Relaxed structures: amorphous SiO2/HfO2 with an oxide layer of 50% Ge and 50% V

Each slab has the added oxide between SiO2 below and HfO2 above. Learned potentials melted, quenched and relaxed it. DFT then relaxed only its middle, for up to 12 steps.

A slab (Ge4Hf24O114Si24V4), relaxed in r2SCAN:
170
Lattice="10.5 0 0 0 10.5 0 0 0 30" pbc="T T F"
O 0.84 8.941 5.403
O 9.098 7.178 5.645
O 5.346 7.885 5.722
O 3.725 9.862 5.666
O 8.989 4.465 5.907
O 6.382 10.398 5.856
O 1.665 0.791 5.969
O 8.192 1.866 6.062
O 2.261 3.598 6.134
O 4.191 5.452 6.098
O 6.791 5.821 6.122
Si 2.143 9.735 6.107
Si 9.937 8.491 6.182
Si 5.168 9.394 6.289
O 8.937 9.77 6.271
Si 8.383 5.905 6.392
Si 5.375 6.476 6.52
Si 7.77 0.373 6.57
Si 1.586 2.216 6.732
Si 9.028 3.075 6.759
O 0.037 2.566 6.938
Si 2.922 4.879 6.926
O 1.899 6.135 7.165
O 2.336 8.826 7.468
O 10.449 7.977 7.636
Si 1.474 7.513 7.944
O 5.347 9.317 7.918
O 8.534 5.994 8.017
O 2.355 1.893 8.118
O 5.153 6.781 8.117
O 7.542 0.557 8.166
O 8.458 3.424 8.257
O 3.437 4.273 8.357
Si 5.214 8.133 9.033
Si 8.52 4.809 9.127
Si 2.932 2.97 9.171
O 1.78 7.025 9.451
Si 7.567 1.21 9.647
O 6.449 2.315 9.569
O 6.671 8.085 9.789
O 7.072 4.655 9.976
O 4.225 2.813 10.138
O 1.664 3.423 10.131
O 4.013 8.284 10.093
O 9.658 5.063 10.203
O 8.996 1.736 10.354
Si 5.794 3.543 10.518
Si 2.629 7.664 10.663
O 9.26 8.656 10.711
O 7.245 10.471 10.663
Si 7.606 8.92 10.804
O 1.596 8.861 11.074
O 4.998 4.899 11.359
Si 0.082 9.052 11.608
Si 1.355 3.694 11.694
Si 9.648 1.516 11.829
Si 9.487 5.186 11.805
O 2.988 6.574 11.827
O 10.336 0.077 11.986
O 6.268 2.834 11.966
O 0.402 2.483 12.173
O 0.537 5.026 12.211
Si 3.764 5.203 12.302
O 8.847 6.567 12.28
O 7.145 8.49 12.312
O 2.757 3.934 12.473
O 8.55 4.114 12.515
O 8.483 1.679 12.995
Si 7.49 2.985 12.952
O 0.289 8.229 13.04
Si 7.695 7.252 13.158
O 6.579 6.28 13.746
O 4.132 5.397 14.007
O 6.856 3.425 14.402
O 8.442 7.854 14.501
Ge 10.017 8.563 14.515
O 9.674 10.292 14.546
O 2.997 8.795 14.569
Hf 6.263 5.054 15.217
O 2.112 3.792 15.522
Ge 3.133 5.152 15.462
O 8.237 5.545 15.768
V 9.526 0.858 15.853
O 0.194 2.011 15.906
O 6.755 9.687 15.864
O 0.576 8.309 15.967
V 2.492 9.041 16.032
O 2.137 0.183 16.121
O 8.062 1.741 16.146
O 2.779 6.621 16.441
O 5.885 7.124 16.449
O 4.552 4.79 16.515
Hf 2.073 2.24 16.83
V 6.988 8.444 16.804
O 8.703 7.883 16.919
O 3.974 8.983 17.181
O 9.71 10.335 17.24
O 3.99 1.612 17.274
O 6.684 3.816 17.332
V 8.844 5.804 17.288
Ge 8.153 2.915 17.447
O 9.45 4.151 17.585
Ge 10.265 8.304 17.728
Hf 4.307 6.809 17.776
O 10.495 6.494 18.04
Hf 4.754 0.066 18.332
O 2.661 3.571 18.286
O 7.564 6.174 18.295
Hf 4.763 3.393 18.38
O 6.46 9.086 18.42
O 1.077 1.594 18.535
O 1.141 9.132 18.499
O 6.077 1.624 18.623
O 8.717 2.017 18.877
O 5.155 5.372 19.011
Hf 10.145 0.311 19.245
O 9.27 8.79 19.253
O 3.51 7.618 19.411
O 3.371 0.031 19.704
Hf 0.347 5.458 19.928
Hf 2.286 2.135 20.149
O 4.122 2.69 20.13
O 9.001 5.28 20.153
Hf 6.993 5.471 20.152
Hf 2.241 8.836 20.212
Hf 7.225 1.721 20.276
Hf 7.521 9.024 20.287
O 8.653 0.264 20.614
O 6.14 0.013 20.684
O 1.009 0.188 20.741
O 6.544 3.598 20.663
O 1.005 3.681 20.673
O 0.934 7.192 20.704
O 6.501 7.3 20.737
O 2.227 1.913 22.388
O 7.475 1.924 22.38
O 2.229 5.418 22.387
O 7.478 5.41 22.38
O 2.225 8.915 22.388
O 7.473 8.911 22.379
O 4.949 1.917 22.575
O 10.201 1.917 22.574
O 4.952 5.415 22.572
O 10.204 5.418 22.579
O 4.947 8.917 22.575
O 10.199 8.917 22.574
Hf 0.818 0.166 22.87
Hf 6.065 0.167 22.863
Hf 0.821 3.666 22.87
Hf 6.072 3.666 22.865
Hf 0.82 7.167 22.872
Hf 6.067 7.167 22.862
Hf 3.486 1.914 23.97
Hf 8.733 1.916 23.964
Hf 3.489 5.415 23.968
Hf 8.733 5.414 23.966
Hf 3.483 8.915 23.971
Hf 8.731 8.915 23.963
O 2.192 0.165 24.342
O 7.442 0.168 24.328
O 2.197 3.668 24.34
O 7.444 3.668 24.341
O 2.195 7.168 24.343
O 7.443 7.163 24.332
O 4.635 0.166 24.395
O 9.882 0.166 24.392
O 4.639 3.665 24.393
O 9.886 3.664 24.394
O 4.637 7.165 24.391
O 9.883 7.167 24.395

A slab (Ge4Hf24O114Si24V4), relaxed in r2SCAN:
170
Lattice="10.5 0 0 0 10.5 0 0 0 30" pbc="T T F"
O 9.739 0.756 5.397
O 1.187 9.284 5.527
O 9.006 8.667 5.725
O 8.738 3.546 5.824
O 8.251 6.157 5.809
Si 10.173 9.781 5.983
O 3.973 8.956 6.126
O 6.047 0.08 6.242
O 2.245 6.961 6.184
Si 9.345 2.083 6.308
O 5.645 2.652 6.333
O 3.972 4.904 6.333
O 6.487 8.022 6.395
Si 2.411 8.58 6.399
Si 8.047 7.609 6.522
Si 8.325 4.835 6.745
Si 5.438 9.182 6.801
O 3.032 2.526 6.851
Si 6.451 1.424 7.046
O 0.265 2.458 6.974
Si 4.377 3.445 6.965
Si 2.793 5.747 7.112
O 8.058 1.578 7.168
Si 1.647 2.975 7.606
O 1.712 4.614 7.584
O 6.914 4.845 7.592
O 10.213 9.863 7.604
O 9.506 5.06 7.858
O 2.159 9.079 7.934
O 8.411 7.379 8.131
O 3.34 6.514 8.425
O 5.422 9.258 8.444
O 4.755 3.789 8.525
O 0.404 7.352 8.528
Si 0.667 8.96 8.548
O 5.941 1.275 8.579
Si 9.608 6.411 8.756
O 1.731 2.239 9.035
Si 6.05 4.673 8.973
Si 5.196 0.062 9.401
O 3.687 0.597 9.646
O 5.511 6.017 9.688
Si 4.005 6.597 9.874
O 0.599 9.441 10.036
O 7.019 3.951 10.126
Si 2.65 1.683 10.244
O 9.098 6.441 10.274
O 4.014 8.104 10.44
O 5.69 10.02 10.886
O 3.439 2.86 11.034
O 3.166 5.755 10.974
O 9.419 0.542 11.236
O 1.598 1.01 11.283
Si 0.415 10.413 11.265
Si 7.759 3.901 11.596
Si 4.896 8.787 11.616
O 9.306 4.42 11.713
O 0.708 6.266 11.687
Si 9.625 6.023 11.759
O 7.838 2.396 12.224
Si 2.149 5.79 12.246
O 5.677 7.625 12.436
O 0.564 9.425 12.55
Si 8.705 1.08 12.6
Si 3.439 3.401 12.568
O 7.016 4.954 12.588
O 3.779 9.384 12.694
O 2.043 4.245 12.803
O 4.488 4.539 13.016
O 9.047 6.908 13.005
O 7.704 0.034 13.317
O 3.717 2.017 13.401
O 2.595 6.94 13.373
Hf 5.746 5.974 13.55
O 10.022 1.202 13.659
V 3.039 8.536 14.026
Ge 0.265 10.151 14.114
Si 4.458 1.691 14.8
O 1.862 9.7 14.802
Hf 8.952 7.354 14.942
O 5.316 0.362 15.005
O 7.048 6.706 14.996
O 4.265 8.15 15.003
O 9.537 9.309 15.025
O 5.55 2.897 15.051
Hf 7.278 10.384 15.241
O 10.191 5.89 15.459
O 5.154 5.463 15.714
O 3.274 1.965 15.9
O 8.217 1.341 15.999
O 7.625 4.039 16.023
O 0.368 2.321 16.102
V 5.93 3.992 16.318
O 7.364 8.703 16.389
O 1.841 6.815 16.718
Hf 6.165 7.044 16.703
V 1.856 2.169 16.86
Hf 9.018 2.936 16.864
Ge 0.174 6.169 17.163
O 9.495 7.547 17.313
O 4.486 7.821 17.625
O 1.769 0.649 17.688
O 10.096 4.532 17.742
O 5.326 3.418 17.774
O 7.1 5.743 17.843
O 1.952 3.462 17.91
Ge 2.966 6.816 18.043
O 7.41 10.498 18.272
O 3.932 5.45 18.384
Hf 8.592 8.944 18.637
O 4.305 10.428 18.613
O 8.335 2.588 18.659
O 0.954 6.138 18.96
O 0.346 9.337 18.976
O 6.73 7.886 19.166
Ge 1.129 0.436 19.308
Hf 4.825 8.653 19.513
O 0.352 1.958 19.583
O 3.217 2.209 19.613
Hf 0.616 3.988 19.61
Hf 4.313 4.006 19.635
O 2.843 7.802 19.568
Hf 7.689 5.947 19.713
Hf 7.563 1.186 19.779
V 4.287 0.986 19.953
O 5.635 2.134 20.021
O 9.201 7.473 20.014
Hf 0.689 7.738 20.119
O 9.343 4.852 20.321
O 5.957 5.072 20.334
O 8.985 10.31 20.27
O 2.414 4.596 20.384
O 5.818 10.185 20.427
O 2.452 10.405 20.366
O 0.626 3.538 21.958
O 4.151 3.538 21.961
O 7.639 3.536 21.964
O 0.641 8.788 21.956
O 4.161 8.79 21.954
O 7.651 8.787 21.959
O 0.642 0.816 22.149
O 4.146 0.817 22.147
O 7.645 0.817 22.156
O 0.643 6.064 22.156
O 4.149 6.065 22.157
O 7.645 6.066 22.162
Hf 2.394 4.957 22.441
Hf 5.897 4.952 22.45
Hf 9.391 4.951 22.447
Hf 2.395 10.207 22.434
Hf 5.897 10.203 22.438
Hf 9.393 10.202 22.44
Hf 0.638 2.289 23.541
Hf 4.143 2.288 23.542
Hf 7.641 2.289 23.549
Hf 0.647 7.541 23.542
Hf 4.152 7.543 23.542
Hf 7.649 7.543 23.549
O 2.385 3.587 23.908
O 5.891 3.585 23.927
O 9.384 3.586 23.925
O 2.402 8.841 23.905
O 5.902 8.839 23.917
O 9.398 8.838 23.919
O 2.392 1.148 23.959
O 5.888 1.143 23.965
O 9.394 1.143 23.967
O 2.398 6.401 23.965
O 5.896 6.397 23.973
O 9.4 6.395 23.971

A slab (Ge4Hf24O114Si24V4), relaxed in r2SCAN:
170
Lattice="10.5 0 0 0 10.5 0 0 0 29" pbc="T T F"
O 0.157 7.94 5.025
O 8.508 2.124 5.058
O 2.84 7.321 5.108
O 8 7.351 5.069
O 0.565 1.267 5.212
O 2.162 9.77 5.222
O 5.884 2.443 5.297
O 5.411 6.386 5.273
O 3.276 1.653 5.429
O 7.429 4.682 5.426
O 9.048 9.944 5.423
Si 1.643 8.293 5.605
Si 9.534 1 5.691
Si 7.337 3.072 5.731
Si 6.974 6.236 5.744
Si 9.2 8.319 5.675
Si 1.981 0.748 5.838
Si 3.934 6.487 5.967
Si 4.66 1.943 6.247
O 3.195 5.057 6.192
O 4.979 0.571 7.063
O 1.437 8.235 7.202
O 9.583 1.3 7.294
O 7.467 2.858 7.339
O 4.41 3.12 7.336
O 7.012 6.582 7.346
O 9.196 7.953 7.277
O 4.149 7.168 7.409
O 1.915 0.639 7.483
Si 3.121 4.091 7.48
O 1.792 3.168 7.612
O 7.395 0.229 7.909
Si 8.22 1.629 8.097
Si 5.835 0.018 8.316
Si 8.152 7.243 8.306
Si 1.863 1.843 8.575
O 5.389 9.008 8.652
O 3.133 4.973 8.814
Si 1.434 8.297 8.791
Si 4.335 7.814 8.858
O 8.656 6.009 9.242
O 2.948 8.509 9.327
O 0.871 6.912 9.432
O 7.737 8.393 9.362
O 3.198 1.93 9.505
O 8.471 2.133 9.586
O 0.52 9.408 9.556
O 5.762 0.891 9.664
O 0.666 1.779 9.654
O 4.68 6.637 9.968
Si 3.67 5.365 10.276
Si 8.594 5.76 10.852
Si 3.556 2.469 11.014
O 4.21 3.983 10.951
Si 0.989 6.556 11.016
Si 7.715 8.583 10.973
Si 8.354 2.675 11.101
O 8.01 4.274 11.168
O 2.42 5.855 11.193
Si 0.201 9.392 11.15
Si 6.009 0.74 11.273
Si 0.715 1.782 11.285
O 10.135 5.78 11.403
O 9.131 9.247 11.431
O 6.554 9.653 11.405
O 7.743 7.017 11.515
O 4.585 1.446 11.721
O 0.776 0.234 11.817
O 7.2 1.751 11.774
O 2.088 2.511 11.765
O 9.826 2.456 11.789
O 1.001 8.062 11.835
O 3.731 8.098 13.34
O 1.359 6.036 13.586
O 5.278 10.482 13.58
Hf 1.872 7.908 14.043
O 5.385 5.713 14.241
O 4.041 3.352 14.281
O 7.183 3.591 14.382
V 4.541 9.292 14.35
O 0.261 8.996 14.54
V 5.475 4.218 14.745
O 9.896 4.523 14.951
Ge 0.98 5.327 15.122
O 2.847 9.666 15.086
V 8.457 3.74 15.533
O 5.612 8.702 15.507
O 8.424 9.672 15.707
O 1.797 3.938 15.76
O 9.165 7.054 15.808
O 1.492 6.87 15.935
V 9.728 8.674 15.877
Ge 3.385 3.283 16.059
O 8.623 2.254 16.292
O 3.557 1.526 16.381
O 4.973 4.076 16.471
Ge 2.466 0.044 16.604
O 7.851 4.847 16.693
O 0.978 0.896 16.757
O 5.834 0.802 17.021
Hf 6.733 9.637 16.981
Ge 8.589 6.315 17.445
O 10.368 8.767 17.546
O 7.4 7.573 17.635
O 2.758 9.133 17.677
O 3.035 3.424 18.018
O 10.259 6.072 18.004
O 10.156 3.334 18.104
O 3.215 6.332 18.158
Hf 1.518 7.27 18.202
Hf 4.785 1.87 18.38
Hf 8.584 1.904 18.36
O 6.721 2.741 18.375
O 5.5 8.917 18.361
O 8.214 10.434 18.369
Hf 1.29 2.082 18.464
O 2.84 0.885 18.829
O 8.135 5.627 19.217
O 10.311 0.959 19.318
O 5.423 5.739 19.421
Hf 3.309 4.903 19.51
Hf 6.456 7.519 19.486
Hf 9.851 9.514 19.51
Hf 3.8 9.631 19.497
Hf 6.677 4.212 19.706
Hf 10.222 4.652 19.653
O 5.09 0.554 19.761
O 1.426 5.781 19.769
O 1.18 8.528 19.862
O 4.786 3.317 20.027
O 8.508 3.152 20.12
O 1.317 3.272 20.123
O 8.336 8.3 20.127
O 4.665 8.013 20.304
O 3.108 4.387 21.768
O 6.605 4.393 21.766
O 10.106 4.387 21.763
O 3.109 9.635 21.767
O 6.606 9.642 21.764
O 10.103 9.638 21.765
O 3.106 1.858 21.96
O 6.605 1.865 21.958
O 10.107 1.861 21.96
O 3.105 7.108 21.961
O 6.606 7.115 21.965
O 10.106 7.11 21.955
Hf 1.357 2.975 22.25
Hf 4.855 2.978 22.249
Hf 8.356 2.979 22.247
Hf 1.356 8.224 22.247
Hf 8.356 8.229 22.247
Hf 4.854 8.227 22.251
Hf 6.605 0.392 23.348
Hf 10.104 0.39 23.349
Hf 10.105 5.641 23.347
Hf 3.105 0.388 23.352
Hf 3.105 5.638 23.353
Hf 6.605 5.642 23.352
O 1.355 4.345 23.721
O 4.857 4.346 23.724
O 8.356 4.347 23.721
O 1.354 9.594 23.718
O 4.857 9.596 23.725
O 8.356 9.597 23.723
O 1.355 1.536 23.779
O 4.855 1.538 23.776
O 8.354 1.539 23.773
O 1.353 6.787 23.776
O 4.853 6.787 23.779
O 8.358 6.789 23.774

A slab (Ge4Hf24O114Si24V4), relaxed in r2SCAN:
170
Lattice="10.5 0 0 0 10.5 0 0 0 30" pbc="T T F"
O 2.934 7.616 5.306
O 2.021 5.082 5.459
O 2.283 10.496 5.674
O 10.009 3.853 5.825
O 4.697 5.555 5.864
Si 3.159 6.142 5.99
O 1.854 2.555 6.079
O 7.084 4.106 6.08
Si 2.674 8.983 6.188
Si 1.091 3.98 6.258
O 6.705 0.15 6.438
O 4.266 1.364 6.646
O 9.384 10.019 6.635
Si 2.622 1.268 6.658
Si 8.585 3.684 6.671
Si 6.032 5.204 6.754
O 4.204 9.258 6.765
Si 5.177 0.056 7.045
O 8.49 2.088 7.015
O 6.965 6.523 7.007
O 1.292 8.655 7.019
Si 8.154 0.487 7.166
O 9.471 7.399 7.238
Si 10.236 8.835 7.431
O 2.877 6.383 7.577
O 1.141 4.42 7.824
O 8.774 4.814 7.852
Si 8.352 6.4 7.87
O 2.164 1.002 8.217
O 5.543 4.683 8.228
Si 2.068 5.465 8.64
O 5.476 10.496 8.608
O 8.065 0.122 8.744
O 10.206 9.215 9.011
O 1.046 6.403 9.429
O 8 6.819 9.38
O 3.223 4.7 9.498
Si 4.839 4.677 9.669
Si 2.279 1.114 9.849
Si 9.073 10.065 9.887
Si 5.152 0.144 10.163
O 3.821 1.042 10.296
O 1.686 2.563 10.264
O 5.414 3.349 10.366
O 5.226 5.9 10.636
O 1.568 10.379 10.652
O 6.379 0.946 10.825
O 9.449 0.813 10.883
Si 8.339 7.334 10.869
O 8.44 8.949 10.863
Si 0.748 6.459 11.016
O 5.007 9.268 10.998
O 7.955 2.957 11.237
Si 6.4 2.48 11.276
O 9.686 6.59 11.346
O 1.484 7.785 11.524
Si 1.45 3.446 11.619
O 1.34 5.062 11.563
Si 9.177 2.073 11.879
O 7.2 6.972 11.929
Si 1.575 9.348 11.919
O 10.493 2.958 12.099
Si 5.748 6.321 12.107
Si 4.516 8.955 12.529
O 2.687 3.133 12.596
O 4.697 7.361 12.735
O 2.983 9.423 12.68
O 5.85 2.498 12.796
O 0.319 9.694 12.908
O 5.912 5.076 13.124
O 8.747 1.808 13.453
O 5.325 9.743 13.68
Si 5.788 3.677 13.872
O 3.255 1.05 14.324
Ge 2.943 2.732 14.271
O 9.091 4.704 14.402
O 9.417 7.55 14.361
V 10.316 8.989 14.488
Ge 8.742 2.992 14.751
O 4.452 3.55 14.774
Ge 4.537 0.067 15.022
O 6.962 3.366 15.011
O 1.604 3.252 15.185
O 1.212 8.665 15.263
O 7.241 6.569 15.438
V 8.866 6.063 15.489
O 9.424 9.962 15.681
O 5.746 1.017 15.796
O 0.067 6.215 16.089
O 3.695 9.503 16.098
O 9.527 2.535 16.194
O 1.503 0.92 16.838
Hf 5.862 2.724 16.825
Hf 0.926 2.778 16.983
O 5.439 4.747 17.109
O 8.388 5.349 17.19
Hf 2.095 9.575 17.231
O 2.025 4.818 17.348
Hf 6.522 6.416 17.434
O 8.326 8.063 17.41
O 5.766 8.378 17.403
V 9.248 9.411 17.388
Ge 1.065 6.302 17.483
O 0.251 8.669 17.53
O 4.013 2.658 17.552
O 7.644 10.494 17.977
O 7.171 2.646 18.25
O 2.247 7.396 18.221
O 4.939 0.322 18.344
V 6.148 9.68 18.374
Hf 3.776 4.589 18.52
O 9.921 0.109 18.817
O 1.929 2.835 18.838
O 9.884 3.251 18.822
O 0.076 6.077 18.931
O 4.777 6.307 18.908
O 2.336 10.277 19.133
Hf 8.547 1.557 19.248
Hf 3.542 1.552 19.298
Hf 8.809 4.988 19.314
O 7.275 6.399 19.327
O 4.62 3.431 19.91
O 6.105 9.064 20.035
Hf 1.615 6.934 20.311
Hf 0.845 3.347 20.496
O 2.37 4.947 20.463
O 0.442 8.455 20.494
Hf 0.7 10.379 20.528
Hf 5.653 7.033 20.57
O 7.614 0.671 20.694
O 7.631 4.083 20.799
O 2.083 1.579 20.874
O 10.008 1.66 20.931
O 3.398 7.776 20.858
O 4.638 1.19 20.967
O 10.022 4.879 21.011
Hf 5.875 3.445 21.661
O 5.02 5.487 21.765
Hf 5.971 10.408 21.783
O 7.4 6.795 22.01
O 5.413 8.203 22.345
O 1.885 10.011 22.343
O 1.521 3.367 22.469
O 1.739 6.627 22.483
O 9.896 9.986 22.467
Hf 3.097 1.375 22.605
O 6.7 1.909 22.62
Hf 8.736 5.055 22.723
O 9.782 6.845 22.721
Hf 8.703 1.232 22.758
O 4.145 3.193 22.758
Hf 3.039 4.987 22.783
Hf 3.328 8.411 22.792
O 9.391 3.151 22.962
O 4.324 10.335 23.03
Hf 8.399 8.354 23.128
O 7.396 10.148 23.126
O 6.827 4.567 23.503
Hf 5.953 6.431 23.582
O 3.958 6.578 23.843
Hf 0.704 10.084 24.056
Hf 0.528 3.199 24.163
Hf 0.642 6.737 24.182
O 1.916 1.416 24.268
O 1.997 8.463 24.422
O 9.912 1.234 24.45
O 1.909 4.842 24.491
O 9.932 5.025 24.503
O 7.229 7.558 24.533
O 9.97 8.495 24.607

A slab (Ge4Hf24O114Si24V4), relaxed in r2SCAN:
170
Lattice="10.5 0 0 0 10.5 0 0 0 30" pbc="T T F"
O 0.076 7.246 5.342
O 2.615 6.814 5.518
O 3.907 4.44 5.923
O 7.717 6.801 5.871
O 5.443 2.107 6.009
O 1.752 9.341 5.984
O 6.523 4.466 6.06
Si 1.427 7.761 6.094
O 3.986 0.092 6.168
O 5.176 6.732 6.16
Si 9.23 7.217 6.271
Si 3.738 6.014 6.351
O 6.92 10.473 6.354
Si 5.208 3.607 6.486
O 9.103 8.836 6.457
Si 6.545 5.991 6.627
Si 5.449 0.635 6.688
Si 2.524 10.424 6.916
O 1.488 1.186 7.142
Si 8.323 10.082 7.125
O 9.348 0.839 7.327
O 9.539 5.99 7.315
O 10.342 3.313 7.356
O 1.266 7.563 7.71
Si 0.108 1.765 7.836
O 3.376 6.123 7.936
O 5.057 3.62 8.102
Si 10.142 4.735 8.136
O 5.37 0.556 8.307
O 6.45 5.825 8.278
O 2.964 9.984 8.434
O 7.96 9.428 8.551
O 1.083 5.178 8.747
Si 2.001 6.512 8.707
O 8.989 4.299 9.168
Si 5.653 4.68 9.165
Si 4.172 0.146 9.313
O 7.997 1.604 9.461
O 0.23 1.653 9.453
Si 7.974 10.496 9.84
O 3.598 1.522 9.945
Si 8.206 3.154 10.007
O 6.73 3.825 10.118
O 2.122 7.036 10.249
O 4.647 5.259 10.257
O 4.431 9.525 10.424
O 9.175 9.941 10.753
O 6.727 10.428 10.847
Si 0.165 2.107 11.03
O 1.611 2.831 11.235
O 9.273 2.945 11.246
Si 3.079 2.153 11.328
Si 5.629 9.487 11.499
O 6.079 7.956 11.742
Si 4.33 4.706 11.756
Si 2.279 6.654 11.837
O 4.281 3.11 11.856
O 2.814 5.15 11.981
O 0.118 0.934 12.152
Si 9.747 10.073 12.261
O 2.963 0.955 12.404
O 3.412 7.613 12.57
O 0.163 8.794 12.55
O 5.286 5.452 12.843
O 0.972 6.534 12.776
O 5.166 10.124 12.918
Ge 5.093 7.186 12.97
O 8.655 9.945 13.467
Si 0.093 7.582 13.625
V 3.754 0.264 13.774
O 9.159 6.931 14.045
O 2.231 10.004 14.311
O 5.734 7.86 14.429
O 4.156 1.512 14.814
O 9.451 1.25 15.042
O 0.665 8.079 15.076
V 8.5 10.349 15.235
O 6.883 0.159 15.319
O 4.257 9.563 15.35
Si 8.467 6.89 15.53
Ge 2.26 8.685 15.523
O 1.53 4.843 15.584
O 7.204 5.844 15.617
O 3.178 7.212 15.621
O 7.865 8.424 15.783
V 5.93 8.875 15.912
O 4.665 5.073 16.133
Ge 2.981 5.577 16.194
O 1.914 1.678 16.459
Hf 3.591 0.678 16.674
Si 5.993 5.849 16.692
O 9.503 6.389 16.653
Hf 10.497 1.539 16.781
O 9.722 3.301 16.881
O 5.705 7.474 16.942
O 9.268 10.3 16.99
O 2.284 9.595 17.076
Hf 0.236 4.94 17.184
O 5.506 10.034 17.256
O 2.319 5.459 17.832
O 6.468 5.132 18.091
O 3.725 1.139 18.65
O 0.327 0.839 18.809
O 0.966 3.425 18.771
O 7.451 8.639 18.889
O 0.32 8.712 18.907
O 7.443 0.76 19.021
O 4.354 6.38 19.009
O 0.414 5.74 19.139
Hf 9.114 9.895 19.119
O 3.752 3.922 19.249
O 3.911 9.13 19.23
Hf 2.007 9.839 19.25
Hf 5.827 9.89 19.287
Ge 5.299 4.891 19.428
V 2.006 4.646 19.502
O 5.842 3.249 20.139
O 9.126 3.17 20.282
Hf 0.327 2.164 20.419
Hf 3.875 2.151 20.395
Hf 0.264 7.267 20.432
Hf 7.515 2.106 20.484
Hf 7.511 7.293 20.5
Hf 3.942 7.541 20.494
O 2.042 8.386 20.674
O 9.126 8.526 20.722
O 2.175 0.709 20.808
O 2.09 3.284 20.846
O 5.776 8.458 20.792
O 9.239 0.669 20.886
O 5.53 0.767 20.854
O 5.875 5.814 20.889
O 2.215 5.85 20.86
O 9.055 6.032 20.927
O 0.419 7.081 22.543
O 3.902 7.081 22.544
O 7.412 7.075 22.541
O 0.415 1.834 22.562
O 3.906 1.833 22.562
O 7.412 1.829 22.56
O 7.413 4.547 22.746
O 0.416 9.806 22.745
O 3.912 9.806 22.745
O 7.414 9.802 22.738
O 0.414 4.551 22.755
O 3.914 4.552 22.755
Hf 2.164 0.425 23.043
Hf 5.664 0.419 23.037
Hf 9.165 0.419 23.038
Hf 2.163 5.669 23.034
Hf 5.664 5.663 23.029
Hf 9.164 5.662 23.029
Hf 0.413 3.082 24.149
Hf 3.913 3.082 24.149
Hf 7.414 3.08 24.145
Hf 0.416 8.329 24.13
Hf 3.912 8.331 24.13
Hf 7.414 8.328 24.125
O 2.163 1.786 24.525
O 5.664 1.784 24.515
O 9.163 1.782 24.517
O 2.162 7.036 24.508
O 5.662 7.035 24.495
O 9.165 7.032 24.497
O 2.164 4.231 24.568
O 5.667 4.229 24.567
O 9.16 4.227 24.567
O 2.164 9.479 24.561
O 5.666 9.475 24.557
O 9.162 9.472 24.555
